Relaxed structures from a DFT study of these cases:
- the reaction MoO2Cl2 → MoO2Cl* + Cl* at a full inhibitor layer of hexamethyldisilazane (bound by SiMe3(NHSiMe3) → SiC3H10N* + SiC3H9*; 1.3 per nm²) on bare Mo(110)
- the reaction MoO2Cl2 → MoO2Cl* + Cl* at a full inhibitor layer of hexamethyldisilazane (bound by SiMe3(NHSiMe3) → SiC3H10N* + SiC3H9*; 1.3 per nm²), less one molecule per cell, on bare Mo(110)
- MoO2Cl2 adsorbed on a full inhibitor layer of hexamethyldisilazane (bound by SiMe3(NHSiMe3) → SiC3H10N* + SiC3H9*; 1.3 per nm²) on bare Mo(110)

They can include metastable forms and reference structures, such as a clean host or a free molecule. Learned potentials proposed many of the starting structures, and made any amorphous part.

A slab (C12Cl2H38Mo89N2O2Si4), relaxed in r2SCAN+rVV10 with the first 44 atoms held:
149
Lattice="12.9631 0 0 -6.1003 11.8623 0 0 0 27.5" pbc="T T F"
Mo 6.482 0 6
Mo 9.15 0.539 6
Mo 11.819 1.078 6
Mo 1.525 1.618 6
Mo 4.194 2.157 6
Mo 6.863 2.696 6
Mo 9.532 3.235 6
Mo -0.762 3.774 6
Mo 1.906 4.314 6
Mo 4.575 4.853 6
Mo 7.244 5.392 6
Mo -3.05 5.931 6
Mo -0.381 6.47 6
Mo 2.288 7.01 6
Mo 4.957 7.549 6
Mo 7.625 8.088 6
Mo -2.669 8.627 6
Mo 0 9.166 6
Mo 2.669 9.706 6
Mo 5.338 10.245 6
Mo -4.957 10.784 6
Mo -2.288 11.323 6
Mo 0 0 8.223
Mo 2.669 0.539 8.223
Mo 5.338 1.078 8.223
Mo 8.007 1.618 8.223
Mo 10.676 2.157 8.223
Mo 0.381 2.696 8.223
Mo 3.05 3.235 8.223
Mo 5.719 3.774 8.223
Mo 8.388 4.314 8.223
Mo -1.906 4.853 8.223
Mo 0.763 5.392 8.223
Mo 3.431 5.931 8.223
Mo 6.1 6.47 8.223
Mo 8.769 7.01 8.223
Mo -1.525 7.549 8.223
Mo 1.144 8.088 8.223
Mo 3.813 8.627 8.223
Mo 6.482 9.166 8.223
Mo -3.813 9.706 8.223
Mo -1.144 10.245 8.223
Mo 1.525 10.784 8.223
Mo 4.194 11.323 8.223
Mo 9.161 0.556 10.45
Mo 1.542 1.602 10.438
Mo 4.218 2.122 10.422
Mo 4.588 4.842 10.441
Mo -0.393 6.498 10.421
Mo -0.005 9.179 10.432
Mo 11.824 1.088 10.477
Mo 6.879 2.701 10.457
Mo 9.537 3.22 10.453
Mo -0.754 3.778 10.472
Mo 1.905 4.305 10.459
Mo 7.229 5.38 10.454
Mo 9.898 5.926 10.455
Mo 2.282 7.006 10.491
Mo 4.928 7.522 10.465
Mo 7.62 8.08 10.468
Mo -2.667 8.649 10.466
Mo 2.683 9.701 10.493
Mo 5.325 10.237 10.462
Mo -4.954 10.786 10.462
Mo -2.301 11.306 10.478
Mo 0.383 11.852 10.46
Mo 5.355 1.113 12.533
Mo -1.913 4.885 12.511
Mo 8.791 7.016 12.523
Mo -1.52 7.551 12.548
Mo 6.474 9.144 12.52
Mo 1.498 10.823 12.538
Mo 8.042 1.638 12.599
Mo 3.094 3.249 12.562
Mo 5.733 3.771 12.615
Mo 1.117 8.057 12.593
Mo 6.82 11.789 12.62
Mo 2.646 0.556 12.665
Mo 10.677 2.137 12.68
Mo 0.373 2.614 12.695
Mo 8.371 4.288 12.68
Mo 0.692 5.415 12.691
Mo 3.382 5.883 12.737
Mo 6.06 6.467 12.692
Mo 3.802 8.731 12.749
Mo -3.83 9.748 12.711
Mo -1.128 10.228 12.695
Mo 4.215 11.335 12.677
O 2.016 2.355 14.117
N -1.089 2.866 14.347
H 9.475 4.434 14.543
Cl 2.693 7.431 14.513
N 3.985 10.16 14.511
H -1.065 3.878 14.561
H 5.923 7.374 14.63
H -4.579 8.902 14.554
H -0.207 9.836 14.571
Mo 2.125 4.255 14.688
O 0.554 5.239 14.666
Si 6.83 4.854 14.804
H 4.919 9.925 14.849
Si -2.724 10.809 14.82
H 0.572 0.46 14.924
H 1.132 11.769 14.939
H 5.79 11.64 15.141
H 8.62 0.95 15.229
C 8.72 4.964 15.18
H 9.063 5.996 15.288
C -4.001 9.468 15.343
C -1.031 10.065 15.302
C 6.2 6.569 15.368
C 12.67 0.383 15.607
C 8.046 0.119 15.652
H 5.34 3.075 15.829
H -1.207 9.106 15.793
Si -0.875 2.124 15.937
H -3.499 8.685 15.916
H -4.786 9.93 15.945
H 4.064 1.03 15.974
H 7.067 2.768 16.034
H 5.29 6.418 15.951
H 6.971 7.041 15.984
Si 3.028 10.487 15.974
H -0.56 10.751 16.008
C 3.239 0.325 16.108
H 2.311 0.887 16.074
C 6.295 3.541 16.059
H 8.838 4.443 16.134
H 1.109 8.797 16.111
H 9.611 2.054 16.474
H 6.927 11.725 16.498
H 7.56 0.453 16.576
Cl 3.348 4.807 16.596
H 1.446 2.754 16.726
C 1.898 9.198 16.741
C 10.537 2.354 16.957
C 0.411 2.968 16.997
H 0.278 4.051 17.04
H 6.233 3.96 17.068
H -2.759 11.727 17.097
H 10.471 3.423 17.18
H 2.463 8.358 17.151
H 4.862 11.633 17.306
C 4.23 10.756 17.387
H 4.878 9.878 17.481
H 1.419 9.713 17.582
H 10.609 1.838 17.918
H 0.289 2.594 18.02
H 3.664 10.834 18.319

A slab (C12Cl2H38Mo89N2O2Si4), relaxed in r2SCAN+rVV10 with the first 44 atoms held:
149
Lattice="12.9631 0 0 -6.1003 11.8623 0 0 0 27.5" pbc="T T F"
Mo 6.482 0 6
Mo 9.15 0.539 6
Mo 11.819 1.078 6
Mo 1.525 1.618 6
Mo 4.194 2.157 6
Mo 6.863 2.696 6
Mo 9.532 3.235 6
Mo -0.762 3.774 6
Mo 1.906 4.314 6
Mo 4.575 4.853 6
Mo 7.244 5.392 6
Mo -3.05 5.931 6
Mo -0.381 6.47 6
Mo 2.288 7.01 6
Mo 4.957 7.549 6
Mo 7.625 8.088 6
Mo -2.669 8.627 6
Mo 0 9.166 6
Mo 2.669 9.706 6
Mo 5.338 10.245 6
Mo -4.957 10.784 6
Mo -2.288 11.323 6
Mo 0 0 8.223
Mo 2.669 0.539 8.223
Mo 5.338 1.078 8.223
Mo 8.007 1.618 8.223
Mo 10.676 2.157 8.223
Mo 0.381 2.696 8.223
Mo 3.05 3.235 8.223
Mo 5.719 3.774 8.223
Mo 8.388 4.314 8.223
Mo -1.906 4.853 8.223
Mo 0.763 5.392 8.223
Mo 3.431 5.931 8.223
Mo 6.1 6.47 8.223
Mo 8.769 7.01 8.223
Mo -1.525 7.549 8.223
Mo 1.144 8.088 8.223
Mo 3.813 8.627 8.223
Mo 6.482 9.166 8.223
Mo -3.813 9.706 8.223
Mo -1.144 10.245 8.223
Mo 1.525 10.784 8.223
Mo 4.194 11.323 8.223
Mo 9.156 0.553 10.444
Mo 4.574 4.87 10.449
Mo -0.385 6.491 10.443
Mo 4.947 7.539 10.45
Mo 11.814 1.077 10.458
Mo 1.521 1.62 10.457
Mo 4.193 2.151 10.462
Mo 6.876 2.703 10.454
Mo 9.535 3.231 10.454
Mo -0.751 3.786 10.476
Mo 1.897 4.315 10.471
Mo 7.238 5.376 10.46
Mo 9.902 5.922 10.466
Mo 2.275 7.013 10.462
Mo 7.622 8.078 10.463
Mo -2.66 8.642 10.468
Mo 0.004 9.168 10.455
Mo 2.683 9.717 10.473
Mo 5.33 10.238 10.472
Mo -4.948 10.8 10.46
Mo -2.294 11.311 10.472
Mo 0.377 11.859 10.463
Mo 3.114 3.263 12.546
Mo -1.916 4.868 12.544
Mo 8.794 6.991 12.539
Mo 6.509 9.171 12.512
Mo 1.517 10.814 12.549
Mo 0.014 0.022 12.583
Mo 5.365 1.104 12.561
Mo 8.016 1.615 12.573
Mo 10.678 2.134 12.598
Mo 0.344 2.683 12.639
Mo 5.72 3.78 12.617
Mo 3.449 5.957 12.583
Mo -1.51 7.527 12.577
Mo 1.142 8.07 12.586
Mo 2.666 0.565 12.676
Mo 8.385 4.284 12.731
Mo 0.8 5.374 12.681
Mo 6.086 6.468 12.703
Mo 3.766 8.626 12.654
Mo -3.826 9.683 12.671
Mo -1.123 10.224 12.697
Mo 4.24 11.306 12.674
N 0.865 3.944 14.349
N 4.228 9.9 14.369
H 2.523 1.486 14.637
H 1.851 3.937 14.644
H 9.324 4.402 14.644
H 6.089 7.448 14.603
H -4.505 8.889 14.621
H 5.206 9.871 14.682
H -0.228 10.172 14.677
Si -2.776 10.839 14.734
Si 6.659 4.815 14.837
H 1.6 11.702 15.193
H 10.899 2.56 15.287
H -1.719 5.729 15.3
C 6.234 6.619 15.348
H 1.314 8.484 15.294
C 2.835 0.697 15.372
C 8.477 4.525 15.372
C -4.023 9.557 15.389
C -1.056 10.4 15.4
H 3.676 1.141 15.91
H -0.733 1.543 15.875
Si -0.053 3.941 15.875
H 5.297 6.603 15.908
H 2.659 7.533 15.927
Si 3.28 9.944 15.871
H -4.864 10.05 15.882
H 9.109 0.529 15.988
H 1.972 0.601 16.035
C -1.24 2.502 16.012
H 5.921 2.717 15.98
H 8.521 3.617 15.979
H 4.607 3.903 15.962
H 8.794 5.382 15.973
H 7.035 6.996 15.991
C 2.122 8.48 16.037
H -1.121 9.507 16.026
H -0.672 11.235 15.988
C 2.319 11.543 16.008
C 5.683 3.777 16.093
C -0.98 5.551 16.091
H -0.285 6.395 16.07
H -3.534 8.859 16.073
H 11.274 2.5 17.012
H -1.509 5.556 17.05
H 1.651 8.496 17.026
H 1.762 11.567 16.951
H 1.806 2.864 17.121
H 5.951 4.089 17.109
C 1.239 3.794 17.216
H 1.945 4.629 17.178
H 5.144 8.977 17.209
C 4.537 9.885 17.246
H 5.217 10.74 17.183
O -5.568 11.786 17.744
H 0.781 3.794 18.208
H 4.058 9.918 18.228
O 7.667 9.115 18.525
Cl -2.559 10.893 18.587
Mo -4.821 10.71 18.828
Cl -5.299 11.292 20.969

A slab (C12Cl2H38Mo89N2O2Si4), relaxed in r2SCAN+rVV10 with the first 44 atoms held:
149
Lattice="12.9631 0 0 -6.1003 11.8623 0 0 0 27.5" pbc="T T F"
Mo 6.482 0 6
Mo 9.15 0.539 6
Mo 11.819 1.078 6
Mo 1.525 1.618 6
Mo 4.194 2.157 6
Mo 6.863 2.696 6
Mo 9.532 3.235 6
Mo -0.762 3.774 6
Mo 1.906 4.314 6
Mo 4.575 4.853 6
Mo 7.244 5.392 6
Mo -3.05 5.931 6
Mo -0.381 6.47 6
Mo 2.288 7.01 6
Mo 4.957 7.549 6
Mo 7.625 8.088 6
Mo -2.669 8.627 6
Mo 0 9.166 6
Mo 2.669 9.706 6
Mo 5.338 10.245 6
Mo -4.957 10.784 6
Mo -2.288 11.323 6
Mo 0 0 8.223
Mo 2.669 0.539 8.223
Mo 5.338 1.078 8.223
Mo 8.007 1.618 8.223
Mo 10.676 2.157 8.223
Mo 0.381 2.696 8.223
Mo 3.05 3.235 8.223
Mo 5.719 3.774 8.223
Mo 8.388 4.314 8.223
Mo -1.906 4.853 8.223
Mo 0.763 5.392 8.223
Mo 3.431 5.931 8.223
Mo 6.1 6.47 8.223
Mo 8.769 7.01 8.223
Mo -1.525 7.549 8.223
Mo 1.144 8.088 8.223
Mo 3.813 8.627 8.223
Mo 6.482 9.166 8.223
Mo -3.813 9.706 8.223
Mo -1.144 10.245 8.223
Mo 1.525 10.784 8.223
Mo 4.194 11.323 8.223
Mo 9.152 0.554 10.443
Mo -0.38 6.486 10.442
Mo -4.956 10.802 10.449
Mo 11.808 1.083 10.457
Mo 1.52 1.615 10.458
Mo 4.19 2.145 10.466
Mo 6.875 2.702 10.456
Mo 9.533 3.235 10.455
Mo -0.749 3.785 10.476
Mo 1.9 4.31 10.472
Mo 4.575 4.87 10.45
Mo 7.241 5.381 10.466
Mo 9.905 5.923 10.466
Mo 2.275 7.012 10.458
Mo 4.95 7.546 10.456
Mo 7.62 8.078 10.462
Mo -2.657 8.634 10.454
Mo 0.002 9.166 10.455
Mo 2.682 9.717 10.476
Mo 5.331 10.243 10.471
Mo -2.291 11.313 10.464
Mo 0.373 11.854 10.468
Mo 3.111 3.252 12.54
Mo -1.919 4.871 12.548
Mo 6.545 9.183 12.534
Mo 1.513 10.805 12.548
Mo 0.025 0.021 12.584
Mo 5.363 1.097 12.558
Mo 8.016 1.613 12.573
Mo 10.679 2.133 12.591
Mo 0.341 2.688 12.648
Mo 5.716 3.779 12.615
Mo 3.457 5.953 12.584
Mo 8.799 7.025 12.554
Mo -1.516 7.539 12.574
Mo 1.146 8.061 12.591
Mo 3.771 8.62 12.645
Mo -3.812 9.706 12.61
Mo 2.66 0.535 12.705
Mo 8.388 4.29 12.721
Mo 0.807 5.377 12.672
Mo 6.092 6.47 12.701
Mo -1.143 10.214 12.72
Mo 4.243 11.309 12.668
N 0.871 3.958 14.348
N 4.284 9.889 14.346
H 2.623 1.49 14.612
H 1.86 3.939 14.635
H 6.117 7.466 14.59
H 5.266 9.864 14.649
H -0.207 10.215 14.606
H 9.306 4.345 14.652
Si 6.655 4.825 14.828
Si -2.853 10.737 14.825
H 1.648 11.667 15.171
H -1.749 5.721 15.29
C 6.28 6.642 15.335
H 1.389 8.474 15.315
C -1.038 10.424 15.339
C 2.842 0.673 15.351
H 10.939 2.575 15.365
C 8.456 4.471 15.376
H -4.935 9.778 15.849
H 3.683 1.063 15.931
H -0.665 1.581 15.895
H 5.788 2.75 15.946
Si -0.026 3.991 15.883
H 4.552 4.019 15.918
H 5.367 6.641 15.934
H 7.116 7.012 15.934
H 2.747 7.519 15.915
H -3.617 8.594 15.861
Si 3.348 9.94 15.857
H -0.67 11.297 15.884
H 9.143 0.523 15.961
H 1.951 0.638 15.981
H 8.459 3.541 15.951
H 8.794 5.296 16.009
H -0.321 6.443 16.019
C 2.211 8.464 16.043
H -1.014 9.545 15.988
C -3.862 9.648 16.007
C 2.37 11.523 15.987
C -1.182 2.529 16.067
C 5.618 3.822 16.054
C -0.991 5.581 16.071
H 1.805 11.549 16.923
H -1.504 5.596 17.038
H 1.756 8.476 17.039
H -3.622 9.934 17.037
H 11.361 2.515 17.078
H 1.884 3 17.136
H 5.896 4.1 17.078
H 1.971 4.767 17.129
H 5.303 10.763 17.14
C 1.289 3.915 17.209
H 5.237 8.997 17.176
C 4.629 9.904 17.218
O 5.797 1.001 17.791
H 0.848 3.942 18.208
H 4.159 9.943 18.204
O -2.725 11.691 18.484
Mo 4.993 0.041 18.933
Cl -0.065 9.88 19.05
Cl 5.129 0.981 20.992

A slab (C12Cl2H38Mo89N2O2Si4), relaxed in r2SCAN+rVV10 with the first 44 atoms held:
149
Lattice="12.9631 0 0 -6.1003 11.8623 0 0 0 27.5" pbc="T T F"
Mo 6.482 0 6
Mo 9.15 0.539 6
Mo 11.819 1.078 6
Mo 1.525 1.618 6
Mo 4.194 2.157 6
Mo 6.863 2.696 6
Mo 9.532 3.235 6
Mo -0.762 3.774 6
Mo 1.906 4.314 6
Mo 4.575 4.853 6
Mo 7.244 5.392 6
Mo -3.05 5.931 6
Mo -0.381 6.47 6
Mo 2.288 7.01 6
Mo 4.957 7.549 6
Mo 7.625 8.088 6
Mo -2.669 8.627 6
Mo 0 9.166 6
Mo 2.669 9.706 6
Mo 5.338 10.245 6
Mo -4.957 10.784 6
Mo -2.288 11.323 6
Mo 0 0 8.223
Mo 2.669 0.539 8.223
Mo 5.338 1.078 8.223
Mo 8.007 1.618 8.223
Mo 10.676 2.157 8.223
Mo 0.381 2.696 8.223
Mo 3.05 3.235 8.223
Mo 5.719 3.774 8.223
Mo 8.388 4.314 8.223
Mo -1.906 4.853 8.223
Mo 0.763 5.392 8.223
Mo 3.431 5.931 8.223
Mo 6.1 6.47 8.223
Mo 8.769 7.01 8.223
Mo -1.525 7.549 8.223
Mo 1.144 8.088 8.223
Mo 3.813 8.627 8.223
Mo 6.482 9.166 8.223
Mo -3.813 9.706 8.223
Mo -1.144 10.245 8.223
Mo 1.525 10.784 8.223
Mo 4.194 11.323 8.223
Mo 9.152 0.555 10.445
Mo -0.38 6.486 10.441
Mo 11.808 1.083 10.458
Mo 1.518 1.614 10.459
Mo 4.19 2.146 10.465
Mo 6.876 2.703 10.456
Mo 9.532 3.236 10.454
Mo -0.748 3.785 10.476
Mo 1.9 4.309 10.473
Mo 4.574 4.87 10.451
Mo 7.24 5.382 10.467
Mo 9.906 5.924 10.465
Mo 2.276 7.013 10.459
Mo 4.95 7.546 10.456
Mo 7.621 8.078 10.462
Mo -2.656 8.634 10.454
Mo 0.001 9.166 10.452
Mo 2.682 9.717 10.477
Mo 5.331 10.241 10.472
Mo -4.957 10.802 10.45
Mo -2.293 11.313 10.467
Mo 0.373 11.854 10.468
Mo 3.11 3.25 12.538
Mo -1.918 4.871 12.547
Mo 6.545 9.181 12.533
Mo 1.509 10.803 12.55
Mo 0.024 0.023 12.586
Mo 5.366 1.1 12.556
Mo 8.016 1.615 12.573
Mo 10.68 2.134 12.591
Mo 5.716 3.777 12.616
Mo 3.456 5.957 12.584
Mo 8.799 7.028 12.555
Mo -1.514 7.54 12.571
Mo 1.148 8.06 12.59
Mo 3.766 8.623 12.65
Mo -3.816 9.706 12.612
Mo 2.662 0.533 12.706
Mo 0.339 2.689 12.651
Mo 8.39 4.29 12.72
Mo 0.809 5.378 12.67
Mo 6.091 6.472 12.699
Mo -1.143 10.215 12.721
Mo 4.244 11.311 12.667
N 0.881 3.96 14.346
N 4.256 9.901 14.353
H 2.752 1.515 14.612
H 1.871 3.941 14.627
H 9.32 4.362 14.639
H 6.089 7.458 14.596
H -0.197 10.297 14.609
H 5.237 9.869 14.657
Si 6.667 4.827 14.821
Si -2.866 10.725 14.827
H 1.615 11.675 15.124
C 2.859 0.672 15.346
H -1.712 5.739 15.282
C 6.264 6.635 15.339
C -1.057 10.364 15.331
H 10.963 2.578 15.377
C 8.474 4.5 15.367
H 1.376 8.46 15.358
H 1.924 0.68 15.912
H -0.646 1.586 15.921
H 4.579 3.941 15.91
Si -0.004 3.997 15.887
H 5.349 6.62 15.936
H 7.093 7.014 15.942
H 2.76 7.534 15.945
H -1.033 9.409 15.863
Si 3.317 9.963 15.859
H 9.057 0.543 15.992
H 3.682 1 15.988
H 5.878 2.737 15.952
H 8.49 3.586 15.966
H 8.81 5.343 15.977
H -0.297 6.447 16.05
H -3.642 8.646 15.978
H -4.918 9.877 15.999
H -0.75 11.165 16.006
C 2.304 11.528 15.968
C -1.16 2.537 16.081
C 5.653 3.801 16.051
C -0.971 5.586 16.077
C 2.208 8.469 16.075
C -3.843 9.713 16.1
H 1.695 11.522 16.879
H -1.504 5.589 17.033
H 11.377 2.534 17.091
H 1.929 3.022 17.123
H 5.915 4.121 17.066
H 1.997 4.787 17.117
H 1.771 8.476 17.079
H -3.532 10.016 17.107
H 5.262 10.843 17.115
C 1.323 3.929 17.202
H 5.215 9.077 17.203
C 4.598 9.98 17.221
O 5.283 0.693 17.792
H 0.894 3.95 18.207
H 4.132 10.043 18.206
Cl 7.871 2.455 18.747
Mo 5.835 1.52 19.168
Cl 4.385 3.183 19.706
O 5.973 0.45 20.459

A slab (C12Cl2H38Mo89N2O2Si4, net moment 0.4 μB), relaxed in r2SCAN+rVV10 with the first 44 atoms held:
149
Lattice="12.9631 0 0 -6.1003 11.8623 0 0 0 27.5" pbc="T T F"
Mo 6.482 0 6
Mo 9.15 0.539 6
Mo 11.819 1.078 6
Mo 1.525 1.618 6
Mo 4.194 2.157 6
Mo 6.863 2.696 6
Mo 9.532 3.235 6
Mo -0.762 3.774 6
Mo 1.906 4.314 6
Mo 4.575 4.853 6
Mo 7.244 5.392 6
Mo -3.05 5.931 6
Mo -0.381 6.47 6
Mo 2.288 7.01 6
Mo 4.957 7.549 6
Mo 7.625 8.088 6
Mo -2.669 8.627 6
Mo 0 9.166 6
Mo 2.669 9.706 6
Mo 5.338 10.245 6
Mo -4.957 10.784 6
Mo -2.288 11.323 6
Mo 0 0 8.223
Mo 2.669 0.539 8.223
Mo 5.338 1.078 8.223
Mo 8.007 1.618 8.223
Mo 10.676 2.157 8.223
Mo 0.381 2.696 8.223
Mo 3.05 3.235 8.223
Mo 5.719 3.774 8.223
Mo 8.388 4.314 8.223
Mo -1.906 4.853 8.223
Mo 0.763 5.392 8.223
Mo 3.431 5.931 8.223
Mo 6.1 6.47 8.223
Mo 8.769 7.01 8.223
Mo -1.525 7.549 8.223
Mo 1.144 8.088 8.223
Mo 3.813 8.627 8.223
Mo 6.482 9.166 8.223
Mo -3.813 9.706 8.223
Mo -1.144 10.245 8.223
Mo 1.525 10.784 8.223
Mo 4.194 11.323 8.223
Mo 9.152 0.554 10.443
Mo -0.38 6.486 10.442
Mo -4.955 10.802 10.449
Mo 11.808 1.083 10.457
Mo 1.519 1.615 10.458
Mo 4.19 2.145 10.466
Mo 6.875 2.702 10.456
Mo 9.533 3.235 10.455
Mo -0.749 3.785 10.476
Mo 1.9 4.31 10.472
Mo 4.575 4.87 10.45
Mo 7.24 5.381 10.466
Mo 9.905 5.923 10.466
Mo 2.275 7.013 10.458
Mo 4.95 7.546 10.456
Mo 7.62 8.078 10.462
Mo -2.657 8.634 10.454
Mo 0.002 9.166 10.454
Mo 2.682 9.717 10.476
Mo 5.331 10.243 10.471
Mo -2.291 11.313 10.464
Mo 0.373 11.854 10.468
Mo 3.111 3.252 12.54
Mo -1.919 4.871 12.548
Mo 6.544 9.183 12.534
Mo 1.513 10.805 12.548
Mo 0.025 0.022 12.584
Mo 5.363 1.097 12.558
Mo 8.016 1.613 12.573
Mo 10.679 2.133 12.591
Mo 0.341 2.688 12.648
Mo 5.716 3.779 12.615
Mo 3.457 5.954 12.584
Mo 8.799 7.025 12.554
Mo -1.516 7.539 12.574
Mo 1.147 8.061 12.591
Mo 3.771 8.62 12.645
Mo -3.813 9.706 12.61
Mo 2.66 0.535 12.705
Mo 8.388 4.29 12.721
Mo 0.807 5.377 12.672
Mo 6.092 6.469 12.702
Mo -1.143 10.214 12.72
Mo 4.244 11.309 12.668
N 0.872 3.957 14.347
N 4.285 9.889 14.344
H 2.626 1.493 14.61
H 1.86 3.939 14.634
H 6.119 7.468 14.588
H 5.266 9.863 14.649
H -0.203 10.217 14.602
H 9.307 4.345 14.65
Si 6.655 4.826 14.829
Si -2.851 10.739 14.825
H 1.648 11.669 15.164
C 2.845 0.675 15.349
H -1.745 5.724 15.285
C 6.281 6.643 15.333
H 1.387 8.474 15.311
C -1.035 10.426 15.334
H 10.941 2.575 15.364
C 8.457 4.472 15.374
H -4.933 9.776 15.845
H 3.686 1.064 15.929
H -0.662 1.583 15.897
H 5.788 2.75 15.945
Si -0.024 3.992 15.883
H 4.552 4.018 15.915
H 5.367 6.643 15.931
H 7.117 7.013 15.934
H 2.747 7.52 15.909
H -3.612 8.593 15.856
Si 3.346 9.94 15.856
H -0.668 11.298 15.879
H 9.144 0.524 15.956
H 1.953 0.64 15.979
H 8.459 3.543 15.951
H 8.795 5.297 16.006
H -0.318 6.445 16.02
C 2.21 8.463 16.038
H -1.01 9.547 15.985
C -3.86 9.648 16.003
C 2.369 11.524 15.981
C -1.18 2.531 16.066
C 5.618 3.822 16.052
C -0.989 5.582 16.068
H 1.801 11.553 16.916
H -1.505 5.598 17.033
H 1.755 8.475 17.035
H -3.62 9.935 17.032
H 11.362 2.517 17.077
H 1.887 3.003 17.136
H 5.895 4.1 17.075
H 1.972 4.77 17.127
H 5.3 10.763 17.141
C 1.291 3.917 17.207
H 5.234 8.997 17.176
C 4.626 9.905 17.217
O 5.807 1.001 17.757
H 0.851 3.944 18.207
H 4.155 9.943 18.202
O -2.733 11.687 18.459
Mo 4.99 0.045 18.9
Cl -0.062 9.881 19.038
Cl 5.141 0.972 20.97

A slab (C12H38Mo88N2Si4), relaxed in r2SCAN+rVV10 with the first 44 atoms held:
144
Lattice="12.9631 0 0 -6.1003 11.8623 0 0 0 25" pbc="T T F"
Mo 6.482 0 6
Mo 9.15 0.539 6
Mo 11.819 1.078 6
Mo 1.525 1.618 6
Mo 4.194 2.157 6
Mo 6.863 2.696 6
Mo 9.532 3.235 6
Mo -0.762 3.774 6
Mo 1.906 4.314 6
Mo 4.575 4.853 6
Mo 7.244 5.392 6
Mo -3.05 5.931 6
Mo -0.381 6.47 6
Mo 2.288 7.01 6
Mo 4.957 7.549 6
Mo 7.625 8.088 6
Mo -2.669 8.627 6
Mo 0 9.166 6
Mo 2.669 9.706 6
Mo 5.338 10.245 6
Mo -4.957 10.784 6
Mo -2.288 11.323 6
Mo 0 0 8.223
Mo 2.669 0.539 8.223
Mo 5.338 1.078 8.223
Mo 8.007 1.618 8.223
Mo 10.676 2.157 8.223
Mo 0.381 2.696 8.223
Mo 3.05 3.235 8.223
Mo 5.719 3.774 8.223
Mo 8.388 4.314 8.223
Mo -1.906 4.853 8.223
Mo 0.763 5.392 8.223
Mo 3.431 5.931 8.223
Mo 6.1 6.47 8.223
Mo 8.769 7.01 8.223
Mo -1.525 7.549 8.223
Mo 1.144 8.088 8.223
Mo 3.813 8.627 8.223
Mo 6.482 9.166 8.223
Mo -3.813 9.706 8.223
Mo -1.144 10.245 8.223
Mo 1.525 10.784 8.223
Mo 4.194 11.323 8.223
Mo 9.152 0.554 10.442
Mo 4.575 4.87 10.448
Mo -0.379 6.485 10.442
Mo -4.956 10.802 10.448
Mo 11.807 1.082 10.458
Mo 1.52 1.614 10.458
Mo 4.189 2.148 10.463
Mo 6.876 2.701 10.454
Mo 9.532 3.235 10.455
Mo -0.748 3.784 10.475
Mo 1.899 4.311 10.471
Mo 7.24 5.382 10.467
Mo 9.906 5.923 10.464
Mo 2.276 7.013 10.458
Mo 4.951 7.545 10.458
Mo 7.621 8.079 10.463
Mo -2.656 8.632 10.454
Mo 0.001 9.166 10.455
Mo 2.683 9.715 10.475
Mo 5.33 10.242 10.471
Mo -2.291 11.313 10.467
Mo 0.374 11.854 10.464
Mo 3.114 3.249 12.537
Mo -1.92 4.872 12.544
Mo 6.546 9.18 12.537
Mo 1.511 10.802 12.544
Mo 0.024 0.02 12.584
Mo 5.366 1.096 12.557
Mo 8.013 1.608 12.574
Mo 10.679 2.133 12.589
Mo 5.72 3.774 12.616
Mo 3.455 5.952 12.585
Mo 8.798 7.027 12.558
Mo -1.518 7.539 12.574
Mo 1.148 8.064 12.589
Mo -3.812 9.705 12.616
Mo 2.662 0.537 12.701
Mo 0.336 2.689 12.65
Mo 8.389 4.291 12.72
Mo 0.809 5.38 12.671
Mo 6.093 6.468 12.701
Mo 3.768 8.62 12.651
Mo -1.142 10.222 12.72
Mo 4.24 11.311 12.671
N 0.857 3.965 14.355
N 4.288 9.897 14.355
H 2.671 1.494 14.625
H 1.848 3.944 14.63
H 9.323 4.366 14.638
H 6.105 7.427 14.626
H 5.28 9.876 14.63
H -0.208 10.297 14.638
Si 6.661 4.793 14.83
Si -2.87 10.723 14.83
H -1.744 5.759 15.308
H 1.687 11.691 15.307
C 2.821 0.663 15.363
H 10.939 2.595 15.417
C 8.476 4.482 15.368
C 6.253 6.595 15.364
H 1.408 8.526 15.416
C -1.055 10.414 15.369
H 1.892 0.645 15.939
H -0.662 1.612 15.949
Si -0.026 4.02 15.889
H 5.324 6.578 15.939
Si 3.405 9.953 15.889
H 9.222 0.542 16.029
H 3.638 1.032 15.989
H 5.918 2.695 15.974
H 8.508 3.558 15.951
H 4.608 3.887 15.961
H 8.802 5.321 15.989
H -0.309 6.471 16.032
H 7.07 6.963 15.991
H 2.77 7.545 15.951
H -3.615 8.625 15.971
H -1.022 9.491 15.953
H -4.922 9.819 15.964
H -0.728 11.254 15.988
C -1.179 2.562 16.113
C 5.685 3.756 16.09
C -0.985 5.613 16.086
C 2.253 8.494 16.114
C -3.846 9.686 16.09
C 2.446 11.545 16.085
H 11.374 2.562 17.129
H 1.901 3.051 17.131
H 5.956 4.066 17.106
H 1.98 4.817 17.109
H -1.494 5.628 17.056
H 1.841 8.496 17.129
H 5.332 8.984 17.132
H -3.571 9.993 17.106
H 5.412 10.749 17.109
H 1.938 11.561 17.055
C 1.303 3.963 17.207
C 4.734 9.896 17.207
H 0.873 3.997 18.211
H 4.304 9.93 18.212
